Relaxed structures: Sr3Au on amorphous ZrO2

The learned potential PET-MAD made the oxide and the electrode by melting and quenching. DFT then relaxed the atoms toward forces of 0.1 eV/Å.

A periodic stack of oxide and electrode (Au7O84Sr19Zr42), relaxed in r2SCAN:
152
Lattice="10.5 0 0 0 10.5 0 0 0 24.4646" pbc="T T T"
Zr 3.183 2.633 0.102
Zr 0.994 5.878 0.297
Zr 9.251 9.341 0.546
O 8.003 7.707 0.756
Zr 6.659 1.11 0.937
Zr 9.925 2.397 0.896
O 0.186 7.721 1.047
O 4.795 8.346 0.982
O 5.11 2.82 1.115
O 3.187 0.705 1.208
O 0.026 0.356 1.348
O 7.871 2.866 1.347
O 0.237 4.238 1.352
O 4.743 5.803 1.518
Zr 6.505 4.511 1.575
O 7.601 9.969 1.694
O 2.425 8.899 2.023
O 2.575 3.022 2.053
O 1.982 6.055 2.228
Zr 1.616 0.229 2.601
O 7.428 5.951 2.611
Zr 3.747 7.323 2.582
Zr 7.058 8.13 2.644
O 5.771 0.965 2.853
O 0.025 2.376 3.091
Zr 4.29 2.511 3.123
Zr 0.689 7.599 3.055
Zr 1.229 4.156 3.295
O 9.149 8.065 3.307
O 5.883 3.843 3.485
O 5.268 7.853 3.749
O 0.677 9.526 3.9
O 2.85 1.076 4.021
O 0.042 5.823 3.956
O 8.605 0.541 4.067
O 3.165 4.115 4.217
Zr 8.461 6.129 4.378
O 2.507 7.507 4.368
Zr 6.646 0.576 4.696
Zr 9.53 2.2 4.99
O 4.975 2.091 5.131
Zr 9.294 9.336 5.085
O 8.609 4.215 5.315
O 0.843 3.498 5.362
Zr 6.398 3.857 5.469
O 6.667 5.899 5.591
Zr 6.364 8.025 5.624
Zr 3.572 0.71 5.849
O 7.501 2.087 5.794
O 5.261 10.045 5.843
O 10.18 0.738 6.099
Zr 2.867 3.945 6.173
Zr 2.413 7.684 6.344
O 7.768 9.426 6.508
O 4.817 4.181 6.741
O 0.398 8.288 6.693
O 2.11 5.658 6.877
O 4.384 7.55 6.947
O 2.777 9.713 6.913
Sr 10.235 5.072 7.092
O 2.78 2.088 7.166
Sr 0.907 0.208 7.971
Sr 5.439 5.838 8.317
Sr 8.937 8.232 8.28
Sr 4.964 9.482 8.38
Sr 3 2.733 9.842
Au 8.238 5.397 9.807
Sr 7.884 2.146 10.083
Sr 2.875 7.453 11.68
Sr 7.462 7.878 11.953
Sr 10.238 4.515 12.241
Sr 5.592 4.378 12.386
Sr 5.016 0.457 12.706
Sr 0.492 0.564 12.651
Au 2.659 2.952 13.107
Au 8.054 2.396 13.316
Au 5.128 7.052 13.927
Au 8.23 10.246 14.174
Au 2.978 8.955 14.406
Sr 10.301 7.801 14.912
Au 0.096 4.378 15.37
Sr 3.076 5.357 15.658
Sr 7.333 4.83 15.769
Sr 2.894 1.312 15.875
Sr 5.914 9.055 16.281
Sr 9.779 0.962 17.162
O 10.31 7.614 17.278
O 6.673 3.426 17.658
O 1.625 0.013 17.751
O 4.946 0.385 17.837
O 4.58 5.448 17.816
O 8.315 5.557 18.049
Zr 0.022 5.718 18.029
O 3.224 2.397 18.198
O 1.906 4.954 18.18
O 10.341 3.072 18.447
Zr 0.868 8.709 18.61
O 8.046 1.546 18.686
Zr 4.993 3.635 18.686
O 6.802 8.997 18.697
Zr 3.28 0.183 18.993
Zr 8.315 3.594 19.034
Zr 6.944 6.817 19.032
O 9.615 9.705 19.048
Zr 3.213 6.476 19.058
O 2.933 8.66 19.107
Zr 6.526 0.419 19.203
Zr 1.692 3.184 19.352
O 6.476 4.778 19.907
O 5.144 7.221 19.925
O 10.031 5.136 19.999
O 3.433 4.293 20.077
O 5.609 2.304 20.292
O 2.19 1.223 20.404
O 4.796 10.338 20.568
O 7.699 7.764 20.777
O 0.544 8.406 20.757
Zr 9.157 9.237 20.91
O 8.51 3.105 20.986
O 2.744 6.591 20.967
O 7.282 0.011 21.291
Zr 5.651 8.553 21.297
O 1.231 3.382 21.472
O 10.022 0.51 21.695
Zr 6.235 4.312 21.943
Zr 9.874 4.598 21.991
Zr 2.827 4.769 22.017
O 7.939 5.376 21.985
Zr 5.054 1.332 22.123
Zr 1.894 7.901 22.248
Zr 1.354 1.12 22.331
O 4.727 5.634 22.299
Zr 8.414 1.599 22.355
O 3.913 8.612 22.478
O 4.197 3.16 22.58
O 1.068 5.929 22.565
O 6.625 2.462 22.921
O 3.291 0.933 23.071
O 6.232 7.787 23.077
O 9.188 8.625 23.053
O 9.539 3.012 23.325
O 1.559 9.69 23.26
Zr 8.071 6.898 23.404
O 9.613 5.673 23.856
O 5.475 0.245 23.964
O 1.226 2.078 24.125
O 2.616 4.553 24.117
O 6.518 5.32 24.135
Zr 4.795 6.687 24.096
O 2.69 7.227 24.146
O 8.509 0.774 24.245
Zr 3.473 9.649 24.42

A periodic stack of oxide and electrode (Au7O84Sr19Zr42), relaxed in r2SCAN:
152
Lattice="10.5 0 0 0 10.5 0 0 0 24.0573" pbc="T T T"
O 5.787 9.928 0.091
Zr 6.959 5.704 0.221
Zr 7.168 1.032 0.413
Zr 2.067 3.72 0.622
O 2.773 1.669 0.782
Zr 9.448 9.044 0.899
Zr 9.287 3.478 1.004
O 3.243 6.852 1.195
O 0.341 4.958 1.258
O 0.424 7.461 1.343
O 0.428 2.431 1.428
O 5.367 1.51 1.599
Zr 2.244 8.684 1.701
O 0.661 9.965 1.652
O 8.783 0.354 1.85
O 5.731 5.192 1.834
O 8.345 5.255 1.825
O 7.579 2.83 1.921
O 3.287 3.903 2.13
O 8.593 7.958 2.477
Zr 3.748 1.825 2.641
O 3.358 10.22 2.624
Zr 9.924 6.325 2.78
Zr 0.155 0.98 2.935
Zr 3.933 5.964 2.976
Zr 7.317 1.001 3.287
Zr 6.957 4.512 3.257
O 2.748 7.906 3.526
O 6.187 9.807 3.485
O 5.437 7.309 3.642
O 1.788 2.127 3.759
O 9.226 1.958 3.933
O 2.265 5.402 4.076
O 9.996 4.69 4.151
Zr 4.39 9.151 4.218
Zr 7.411 8.218 4.255
O 5.136 4.754 4.407
O 7.81 6.083 4.378
O 0.014 7.302 4.444
O 6.872 2.868 4.473
O 8.534 9.877 4.465
O 4.379 1.392 4.62
O 0.777 10.444 4.658
Zr 1.223 3.842 4.952
Zr 2.016 7.097 5.401
Zr 2.324 0.987 5.598
Zr 8.606 2.331 5.848
Zr 5.166 3.033 5.786
O 5.843 8.42 5.837
O 3.247 9.687 5.819
Zr 9.391 5.939 5.905
Zr 5.104 6.46 5.874
Zr 9.984 9.428 5.923
O 2.972 3.062 6.072
O 0.234 2.535 6.186
O 8.569 7.841 6.183
O 0.893 5.418 6.34
O 8.468 4.291 6.581
O 0.924 8.264 6.744
O 9.03 0.533 6.873
O 6.608 2.135 6.911
O 3.385 6.766 6.936
O 5.162 4.641 7.022
Sr 6.784 10.188 7.427
Sr 2.778 4.668 8.057
Sr 2.731 8.789 8.285
Sr 0.138 1.565 8.564
Sr 6.934 4.102 8.597
Au 9.978 4.581 9.852
Au 4.704 5.937 10.32
Sr 8.7 7.364 10.408
Au 8.583 10.479 10.455
Sr 5.673 9.643 11.252
Au 1.134 2.86 11.39
Sr 4.201 2.717 11.483
Sr 1.739 5.87 11.774
Sr 8.599 2.722 12.155
Sr 0.887 10.348 12.178
Au 3.212 8.37 12.457
Sr 5.473 6.217 13.211
Au 6.085 1.181 13.524
Sr 8.095 9.446 14.473
Au 2.63 6.933 14.909
Sr 3.736 10.082 15.039
Sr 2.601 3.829 15.236
Sr 9.946 5.998 15.216
Sr 7.157 2.77 15.806
O 0.718 4.743 16.803
O 8.065 8.837 16.811
Sr 0.186 1.286 16.924
O 4.571 9.463 17.133
Sr 5.597 5.859 17.327
O 3.412 4.602 17.553
O 5.846 3.297 17.715
Zr 2.142 6.33 17.688
O 8.741 3.122 17.784
Zr 6.357 9.395 17.918
Zr 9.759 8.399 17.96
O 9.297 6.34 18.355
Zr 3.997 2.936 18.519
Zr 10.4 4.222 18.534
O 9.608 10.413 18.497
O 3.802 7.141 18.707
Zr 2.978 9.318 18.656
O 1.244 8.014 18.763
O 0.972 2.516 18.919
O 6.668 7.628 18.88
O 6.87 0.549 18.963
O 3.478 1.013 19.2
Zr 7.281 3.284 19.246
O 1.377 5.351 19.429
O 6.664 5.168 19.619
O 4.855 9.333 19.664
Zr 8.658 0.153 20.238
O 5.487 2.559 20.202
O 9.044 4.328 20.244
Zr 8.414 6.388 20.201
O 9.276 8.486 20.179
O 1.722 9.985 20.29
O 3.175 3.458 20.413
Zr 5.182 7.297 20.351
Zr 1.822 1.562 20.591
Zr 5.297 0.547 20.716
O 7.995 2.063 20.753
Zr 0.732 8.352 21.096
O 10.282 1.063 21.204
Zr 2.167 5.061 21.278
O 6.957 9.973 21.309
O 10.273 6.381 21.447
O 2.388 7.279 21.434
O 6.997 7.091 21.472
O 4.279 5.677 21.58
O 0.978 3.322 21.829
O 3.456 0.878 21.864
Zr 9.461 2.955 21.866
Zr 4.96 3.564 22.015
O 4.81 8.46 21.996
O 5.647 1.64 22.79
O 6.492 4.354 22.948
Zr 6.803 8.609 22.916
O 0.185 8.451 23.047
O 3.416 3.642 23.174
Zr 3.647 7.222 23.22
O 9.215 4.636 23.294
O 1.848 5.633 23.311
Zr 10.406 6.356 23.517
O 8.711 2.168 23.572
O 8.268 9.903 23.576
Zr 4.076 0.532 23.786
O 5.62 7.088 23.923
O 8.369 7.264 23.905
O 3.088 9.143 23.947

A periodic stack of oxide and electrode (Au7O84Sr19Zr42), relaxed in r2SCAN:
152
Lattice="10.5 0 0 0 10.5 0 0 0 24.0799" pbc="T T T"
O 2.726 2.081 0.044
Zr 7.237 9.404 0.116
Zr 3.802 3.943 0.188
Zr 7.454 2.089 0.434
O 9.359 3.187 0.445
O 1.516 7.993 0.465
O 9.286 8.604 0.922
O 0.628 0.973 0.97
O 8.461 0.438 1.075
O 5.782 0.183 1.202
O 7.52 5.926 1.314
O 3.021 10.296 1.313
O 3.424 5.515 1.474
O 10.362 5.837 1.466
Zr 5.427 6.568 1.57
O 4.245 8.159 1.842
O 1.31 3.442 1.85
O 6.832 8.319 2.003
Zr 2.35 1.562 2.244
O 7.088 3.003 2.169
O 3.9 3.15 2.291
Zr 8.911 7.142 2.333
Zr 2.09 8.585 2.341
Zr 9.768 3.823 2.37
Zr 9.934 10.402 2.452
Zr 5.257 9.585 3.013
Zr 2.404 4.765 3.159
O 0.079 8.307 3.21
Zr 5.575 2.336 3.302
O 1.455 10.464 3.326
O 9.959 2.028 3.361
O 8.63 5.133 3.376
O 4.069 0.794 3.469
O 5.519 6.025 3.467
O 2.199 6.756 3.503
O 6.61 0.668 3.805
O 0.454 4.445 4.168
O 3.568 8.898 4.24
O 9.07 10.041 4.278
O 2.281 2.337 4.363
O 8.483 7.31 4.546
O 6.192 8.857 4.816
O 3.207 4.937 5.029
Zr 6.388 6.809 5.003
Zr 2.57 0.076 5.149
O 5.571 3.167 5.06
Zr 0.386 2.493 5.245
Zr 9.29 5.37 5.233
Zr 2.983 7.102 5.38
Zr 10.189 8.57 5.402
Zr 7.495 10.28 5.422
O 1.715 8.721 5.888
O 0.646 0.635 5.952
O 9.135 3.409 6.026
O 7.311 5.345 6.067
O 0.051 6.618 6.139
Zr 3.529 3.195 6.177
O 4.801 6.939 6.23
O 3.691 1.107 6.461
Zr 7.024 3.33 6.683
O 8.851 9.318 6.712
O 7.214 1.268 6.813
O 1.592 3.304 6.762
O 5.058 3.425 7.54
Sr 9.546 0.68 8.232
Sr 0.695 5.078 8.196
Sr 5.221 0.926 8.455
Sr 5.167 5.793 8.475
Au 8.15 4.192 9.106
Au 5.354 8.564 10.16
Sr 2.191 8.657 10.277
Au 10.265 2.914 10.533
Au 2.681 5.664 10.46
Sr 8.276 7.512 10.668
Sr 2.866 2.731 11.314
Sr 7.424 3.211 11.858
Sr 4.903 6.284 12.465
Sr 10.246 0.571 12.578
Sr 0.389 5.342 12.604
Sr 5.467 10.208 12.72
Au 7.864 5.901 13.622
Au 7.777 1.153 14.454
Sr 5.118 2.599 15.332
Sr 8.771 8.52 15.268
Sr 2.227 8.228 15.374
Au 6.005 9.838 15.743
Sr 8.714 3.921 15.947
Sr 5.737 6.441 16.424
Sr 1.73 1.716 16.509
O 1.251 6.423 16.866
O 3.857 4.785 17.249
O 2.037 9.904 17.24
O 3.787 7.784 17.458
O 4.432 1.735 17.595
O 6.651 3.897 17.599
O 9.658 8.407 17.659
Zr 4.181 9.854 17.692
Sr 7.334 1.266 18.199
Zr 2.756 6.241 18.208
Zr 10.264 6.476 18.264
O 9.371 4.534 18.397
Zr 4.601 3.487 18.605
Zr 0.46 9.796 18.576
Zr 7.636 8.325 18.736
O 1.159 1.36 18.926
O 6.216 6.575 18.941
O 5.867 9.603 18.857
Zr 7.55 4.955 19.214
Zr 0.123 3.149 19.322
O 1.361 7.783 19.268
O 1.24 4.979 19.413
O 8.742 9.993 19.544
O 3.475 10.214 19.729
O 8.898 6.889 19.839
O 3.208 2.849 19.909
O 3.877 5.502 19.886
O 8.971 2.326 20.091
O 6.046 3.699 20.097
O 6.567 1.037 20.531
O 0.808 10.004 20.549
Zr 2.27 1.066 20.758
Zr 5.414 6.599 20.797
O 6.796 8.318 20.802
Zr 5.253 9.88 20.875
O 4.084 8.073 21.064
Zr 2.458 4.499 21.219
Zr 2.005 8.362 21.215
Zr 8.605 0.671 21.293
O 1.177 2.815 21.441
O 7.164 5.725 21.389
O 4.245 1.082 21.81
Zr 5.774 2.549 21.82
Zr 8.632 7.548 21.803
O 2.123 6.402 21.931
O 4.167 3.97 22.183
O 0.239 7.967 22.316
O 10.171 1.078 22.63
O 8.749 9.448 22.574
O 2.282 10.014 22.569
O 7.327 3.422 22.847
O 7.184 0.874 22.874
O 9.42 5.883 22.867
O 5.396 9.482 22.99
O 7.219 7.463 23.323
O 1.744 4.432 23.41
Zr 7.495 5.332 23.504
Zr 0.684 2.52 23.66
Zr 0.766 6.325 23.666
Zr 0.272 9.692 23.732
Zr 4.188 0.387 23.858
O 5.269 2.348 23.973
O 5.441 5.307 23.999

A periodic stack of oxide and electrode (Au7O84Sr19Zr42), relaxed in r2SCAN:
152
Lattice="10.5 0 0 0 10.5 0 0 0 24.5035" pbc="T T T"
O 8.107 0.058 0.104
O 6.078 3.899 0.092
Zr 7.816 5.207 0.138
Zr 7.349 8.661 0.052
O 8.672 3.074 0.231
Zr 6.957 1.87 0.335
Zr 4.419 5.592 0.441
O 0.09 1.38 0.979
O 8.616 7.155 1.062
O 4.044 7.616 1.105
O 0.65 3.886 1.269
O 10.333 9.268 1.441
O 2.776 10.183 1.582
O 5.41 1.493 1.764
O 3.543 4.226 1.802
O 0.708 6.754 1.752
O 6.395 9.021 1.893
O 5.806 5.973 2.108
O 8.205 4.539 2.157
O 7.89 1.607 2.253
Zr 9.529 2.892 2.264
Zr 1.073 0.182 2.472
Zr 1.641 5.101 2.545
Zr 4.993 7.648 2.916
Zr 9.752 7.837 2.865
Zr 4.099 2.549 2.952
Zr 6.666 0.224 3.144
O 2.331 1.693 3.429
O 10.269 1.466 3.642
Zr 6.999 5.142 3.639
O 0.072 4.105 3.725
O 3.22 6.866 3.718
O 8.328 9.263 3.874
O 8.374 6.672 4.023
O 0.527 9.305 4.042
O 5.437 3.773 4.05
O 2.639 4.231 4.231
O 0.464 6.623 4.216
O 5.641 9.122 4.281
O 5.156 1.172 4.352
O 5.776 6.499 4.753
O 7.682 1.083 4.945
Zr 1.158 2.737 5
Zr 9.501 0.117 5.151
O 7.917 4.107 5.166
Zr 1.955 7.759 5.192
Zr 4.104 5.154 5.34
Zr 9.707 5.515 5.458
Zr 7.354 8.116 5.515
Zr 6.443 2.58 5.706
O 2.892 9.431 5.759
Zr 4.699 10.155 5.815
O 0.289 1.271 6.178
O 0.345 4.112 6.367
O 3.011 6.436 6.371
O 8.3 6.668 6.644
O 8.656 9.413 6.582
O 5.305 4.144 6.696
O 5.961 8.894 6.806
O 5.382 1.183 6.981
Sr 1.699 5.45 8.149
Sr 10.107 2.405 8.168
Sr 6.963 5.286 8.153
Sr 9.7 8.069 8.335
Sr 6.981 10.462 8.448
Sr 4.197 2.647 8.454
Au 9.638 4.981 10.004
Au 9.489 0.348 10.475
Au 7.491 6.329 11.221
Sr 7.396 2.822 11.399
Sr 4.316 6.057 11.756
Sr 0.961 2.902 11.913
Sr 3.772 0.068 12.085
Sr 0.104 6.915 12.257
Sr 7.626 9.338 12.615
Au 4.555 3.294 13.372
Sr 7.053 5.289 14.116
Au 10.131 4.649 14.249
Au 2.493 1.59 14.427
Sr 1.239 9.384 15.3
Au 8.402 9.356 15.627
Sr 9.661 2.003 15.665
Sr 2.49 4.525 15.655
Sr 5.464 1.637 16.058
Sr 5.267 8.405 16.077
Sr 9.532 6.565 16.556
O 7.77 1.944 17.229
O 0.877 9.582 17.661
O 0.584 2.614 17.76
O 5.606 6.976 17.905
O 5.75 10.29 17.893
O 5.427 3.23 18.024
O 3.219 1.13 18.14
O 7.965 5.397 18.076
O 3.329 8.244 18.227
Zr 7.757 0.176 18.41
O 0.622 6.119 18.354
O 2.91 4.533 18.501
Zr 7.408 3.396 18.575
Zr 1.038 0.837 18.761
Zr 3.956 6.347 18.918
Zr 1.287 8.026 18.976
Zr 0.761 4.173 19.119
Zr 7.197 6.849 19.137
O 8.136 8.63 19.124
Zr 4.157 9.988 19.145
Zr 3.884 2.774 19.218
O 9.629 0.677 19.454
O 9.253 3.805 19.805
O 2.178 9.938 20.027
O 1.817 2.337 20.137
O 5.571 6.198 20.351
O 4.435 1.123 20.502
O 6.726 3.175 20.537
O 2.726 6.987 20.472
O 7.211 0.107 20.555
O 0.15 8.507 20.622
O 4.926 8.955 20.779
O 8.323 6.742 20.942
Zr 8.451 1.805 20.985
O 0.846 4.884 21.009
O 3.889 3.704 21.078
Zr 8.74 8.971 21.169
Zr 9.312 5.04 21.616
Zr 2.122 8.625 21.75
Zr 2.749 1.847 22.049
Zr 5.563 0.136 22.067
O 9.353 0.179 22.105
Zr 5.507 7.247 22.117
O 9.606 3.055 22.241
Zr 5.718 3.583 22.266
Zr 2.481 5.413 22.316
O 6.926 8.768 22.41
O 1.087 6.9 22.497
O 7.463 4.787 22.605
O 3.299 10.315 22.552
O 6.977 1.732 22.726
O 4.593 5.332 22.851
O 3.72 7.738 22.886
O 4.559 2.006 23.004
O 2.027 3.548 23.032
O 1.073 1.224 23.135
O 9.295 8.429 23.406
O 9.759 5.388 23.707
O 1.395 9.008 23.825
Zr 0.252 2.966 23.909
O 5.427 9.903 24.04
Zr 10.169 10.341 23.964
O 6.348 6.79 24.075
Zr 0.243 7.196 24.31
O 2.463 5.788 24.393
Zr 3.519 9.292 24.467

A periodic stack of oxide and electrode (Au7O84Sr19Zr42), relaxed in r2SCAN:
152
Lattice="10.5 0 0 0 10.5 0 0 0 24.1998" pbc="T T T"
Zr 2.52 2.477 0.132
Zr 2.54 7.613 0.068
O 0.845 8.795 0.058
Zr 7.677 3.113 0.232
Zr 10.032 10.19 0.281
Zr 10.212 5.42 0.609
O 3.699 1.049 0.923
O 6.066 9.706 0.922
O 1.01 1.086 1.148
O 8.859 1.509 1.151
O 6.209 1.85 1.191
O 1.111 3.783 1.172
O 1.413 6.375 1.232
O 3.744 3.791 1.298
O 6.325 4.442 1.313
O 3.325 8.964 1.273
O 4.046 6.416 1.403
O 6.697 7.297 1.575
O 8.972 4.083 1.808
O 8.925 9.494 1.956
Zr 7.257 0.267 2.179
O 9.565 6.599 2.226
Zr 4.948 8.172 2.345
Zr 10.363 2.48 2.364
Zr 2.561 5.133 2.43
Zr 7.668 5.745 2.478
Zr 2.626 0.208 2.551
Zr 5.518 3.135 2.867
O 4.086 1.575 3.463
O 1.464 1.768 3.513
Zr 9.76 8.226 3.504
O 6.216 9.532 3.492
O 0.969 9.542 3.553
O 6.71 1.629 3.719
O 3.708 9.296 3.682
O 1.175 4.291 3.79
O 4.077 4.277 3.857
O 6.967 4.42 3.902
O 9.415 1.623 4.001
O 2.597 6.583 3.956
O 5.449 7.04 4.046
O 8.088 6.808 4.24
O 8.708 9.382 4.788
Zr 2.813 2.712 4.935
Zr 4.743 0.183 4.985
Zr 0.498 0.623 5.122
O 0.291 7.448 5.087
Zr 6.82 8.341 5.157
Zr 2.356 8.536 5.17
Zr 1.037 5.57 5.407
Zr 4.146 5.967 5.389
Zr 7.905 1.312 5.47
Zr 7.715 5.222 5.8
O 6.537 10.356 6.035
O 4.27 1.854 6.149
O 2.72 4.47 6.064
O 1.33 2.095 6.234
O 9.75 4.944 6.151
O 7.635 3.071 6.344
O 5.723 5.249 6.398
O 1.152 9.662 6.437
O 2.512 6.898 6.521
O 9.46 0.823 6.624
O 7.561 7.273 6.718
Sr 9.601 8.757 7.193
Sr 5.526 3.259 7.734
Sr 2.653 0.539 7.777
Sr 9.912 3.018 7.771
Sr 6.498 7.406 8.916
Sr 2.416 6.276 8.958
Au 7.769 4.602 9.566
Au 3.151 3.133 9.774
Au 9.331 8.638 10.286
Sr 4.529 0.634 11.285
Sr 5.389 4.299 11.632
Au 8.528 3.179 11.825
Sr 9.233 6.188 12.012
Sr 1.231 3.058 12.239
Sr 1.445 8.79 12.201
Sr 8.242 0.153 12.451
Au 2.574 5.852 13.029
Sr 5.256 7.647 13.283
Au 5.942 2.064 13.69
Au 9.474 8.438 14.267
Sr 8.312 3.593 15.021
Sr 4.005 4.176 15.365
Sr 4.11 0.436 15.496
Sr 0.329 0.415 15.603
Sr 1.154 6.782 15.848
Sr 7.555 8.758 16.912
O 2.075 0.316 17.281
O 4.571 4.753 17.736
O 4.74 9.92 17.677
O 8.475 3.824 17.802
O 2.765 7.318 17.792
O 10.372 6.381 17.872
Zr 2.067 2.298 18.024
O 6.969 6.457 17.959
O 1.822 4.4 18.075
Zr 6.502 4.472 18.183
O 7.26 0.229 18.28
O 0.023 2.359 18.276
Zr 2.888 9.274 18.289
Zr 8.503 1.755 18.551
Zr 10.254 4.552 18.72
Zr 3.285 5.715 18.97
O 3.716 1.843 19.099
O 6.533 2.506 19.189
Zr 5.485 0.466 19.253
O 8.569 8.411 19.372
Zr 10.46 7.62 19.502
O 1.29 9.183 19.569
Zr 6.947 7.056 19.848
O 4.764 6.989 20.033
O 6.551 4.99 20.195
O 9.206 5.943 20.181
O 1.608 6.37 20.185
O 3.719 9.787 20.194
O 6.349 9.165 20.287
O 8.986 0.848 20.451
O 0.453 3.924 20.544
O 1.435 1.291 20.614
O 3.345 4.277 20.627
O 8.47 3.377 21.035
O 5.212 1.443 21.209
Zr 3.23 2.21 21.151
Zr 8.405 9.536 21.218
Zr 6.504 3.099 21.3
O 10.223 8.726 21.392
Zr 4.598 8.429 21.483
Zr 1.473 9.937 21.548
Zr 10.214 2.331 21.614
Zr 1.734 5.091 21.75
O 7.616 7.326 21.853
Zr 8.643 5.383 22.114
O 2.721 8.397 22.316
O 1.645 3.093 22.558
O 0.066 0.596 22.71
O 3.076 0.766 22.681
O 5.685 9.582 22.722
O 0.122 5.867 22.801
O 6.709 4.485 22.898
O 7.02 1.831 22.951
O 4.344 3.046 23.108
O 5.236 7.046 23.24
O 2.985 5.653 23.261
O 8.385 9.48 23.331
O 9.389 3.656 23.362
Zr 5.181 0.844 23.593
Zr 6.99 8.002 23.855
Zr 4.83 5.056 23.999
O 8.367 6.196 24.113

A periodic stack of oxide and electrode (Au7O84Sr19Zr42), relaxed in r2SCAN:
152
Lattice="10.5 0 0 0 10.5 0 0 0 24.453" pbc="T T T"
O 0.284 5.488 0.224
O 0.574 8.61 0.219
Zr 4.506 0.119 0.271
Zr 8.308 1.935 0.338
Zr 3.984 3.443 0.509
O 7.773 10.327 0.787
O 7.598 3.847 0.872
O 2.092 3.038 1.148
O 6.502 6.987 1.145
O 2.731 0.192 1.22
Zr 10.143 7.006 1.227
O 3.026 7.679 1.255
O 5.356 9.171 1.345
O 10.018 2.869 1.363
O 5.178 1.717 1.53
O 4.882 5.065 1.468
O 0.351 0.195 2
Zr 4.751 7.341 2.207
Zr 1.86 8.923 2.202
O 9.057 5.593 2.41
O 8.05 1.686 2.479
Zr 8.871 10.126 2.541
O 8.807 8.157 2.602
Zr 1.131 2.143 2.688
Zr 8.596 3.72 2.901
O 0.617 7.29 3.165
Zr 6.1 1.325 3.382
O 3.067 3.066 3.469
Zr 4.555 4.517 3.533
O 3.265 6.038 3.53
O 6.494 3.453 3.636
O 3.413 8.769 3.742
O 7.02 10.042 3.677
O 5.799 6.486 3.929
O 10.392 3.241 3.98
Zr 9.222 6.675 4.139
O 1.655 1.038 4.342
O 9.532 10.412 4.485
O 4.543 0.777 4.601
Zr 2.052 7.177 4.666
O 8.44 4.779 4.807
O 7.167 1.57 5.412
Zr 3.175 2.291 5.358
O 4.733 3.739 5.502
O 0.208 6.121 5.517
O 8.079 7.837 5.482
Zr 3.749 9.559 5.593
Zr 7.741 10.098 5.628
Zr 6.029 7.178 5.754
O 1.511 8.846 5.847
Zr 0.535 0.22 5.857
Zr 6.873 3.629 5.859
Zr 10.385 3.943 6.121
O 3.968 7.41 6.061
O 2.018 3.709 6.258
O 5.822 9.3 6.314
O 2.739 0.582 6.622
O 0.194 1.947 6.829
O 6.326 5.531 6.798
O 9.28 10.066 6.995
O 8.545 3.587 7.065
Sr 3.69 5.197 7.451
Sr 10.055 7.755 7.452
Sr 8.88 1.583 8.463
Au 5.489 2.525 8.485
Sr 2.196 1.934 8.677
Au 0.381 4.903 8.946
Sr 5.622 9.91 8.886
Sr 7.643 5.085 8.951
Au 7.674 7.821 10.448
Au 2.679 4.876 10.502
Au 0.256 0.194 10.599
Sr 0.41 7.306 11.206
Sr 4.623 7.196 11.325
Sr 4.96 3.013 11.566
Sr 0.399 3.2 11.911
Sr 8.052 10.279 12.34
Sr 2.48 10.419 12.808
Sr 7.651 5.948 13.225
Au 2.762 2.778 14.053
Sr 2.717 5.844 14.753
Au 8.1 0.353 15.279
Sr 5.634 2.625 15.58
Sr 9.547 3.118 15.621
Sr 9.718 8.073 16.02
Sr 5.545 9.123 15.969
Sr 1.96 1.206 16.683
O 2.551 6.307 17.162
O 0.757 3.196 17.528
O 5.584 3.575 17.804
O 3.912 9.095 17.81
O 8.465 2.364 17.865
Zr 8.131 0.141 18.022
O 8.296 8.65 17.981
Zr 0.95 5.226 18.078
O 10.253 6.778 18.059
O 6.137 0.268 18.163
O 10.477 0.404 18.343
O 3.466 1.985 18.637
Zr 3.482 7.27 18.656
Zr 7.274 3.789 18.794
Zr 4.38 0.168 19.111
Zr 10.136 2.447 19.087
Zr 4.092 3.88 19.227
O 4.971 6.054 19.179
Zr 8.799 7.286 19.426
O 10.218 4.434 19.559
O 2.454 5.224 19.567
O 7.763 5.503 19.791
O 2.152 8.244 19.855
Zr 0.785 9.986 19.984
O 8.071 0.238 20.263
O 5.807 3.947 20.388
O 9.96 8.588 20.389
O 8.446 2.821 20.494
O 7.044 7.902 20.48
O 4.766 9.06 20.476
O 2.694 0.066 20.593
O 0.357 1.496 20.72
O 5.231 1.15 20.977
Zr 6.133 6.205 21.108
O 3.458 3.421 21.22
Zr 6.585 9.775 21.315
Zr 9.219 4.494 21.505
O 9.325 6.515 21.516
O 4.059 6.691 21.608
Zr 3.117 8.558 21.697
Zr 3.031 1.557 21.919
Zr 2.446 5.357 21.906
Zr 9.223 1.005 21.992
Zr 5.956 2.832 22.128
O 0.679 4.479 22.076
O 0.479 9.923 22.185
O 1.584 7.261 22.296
O 7.311 4.675 22.362
Zr 10.034 8.059 22.573
O 8.28 9.407 22.555
O 7.316 1.575 22.908
O 6.344 6.994 23.004
O 9.416 3.027 23.088
O 1.625 1.879 23.227
O 5.689 9.683 23.193
O 3.041 10.052 23.163
O 4.436 1.895 23.448
O 5.24 4.226 23.489
O 2.704 4.509 23.685
O 9.777 0.771 23.986
Zr 0.716 3.667 24.106
Zr 1.14 0.033 24.218
O 8.768 7.391 24.179
Zr 6.646 5.383 24.365
Zr 7.04 8.6 24.352
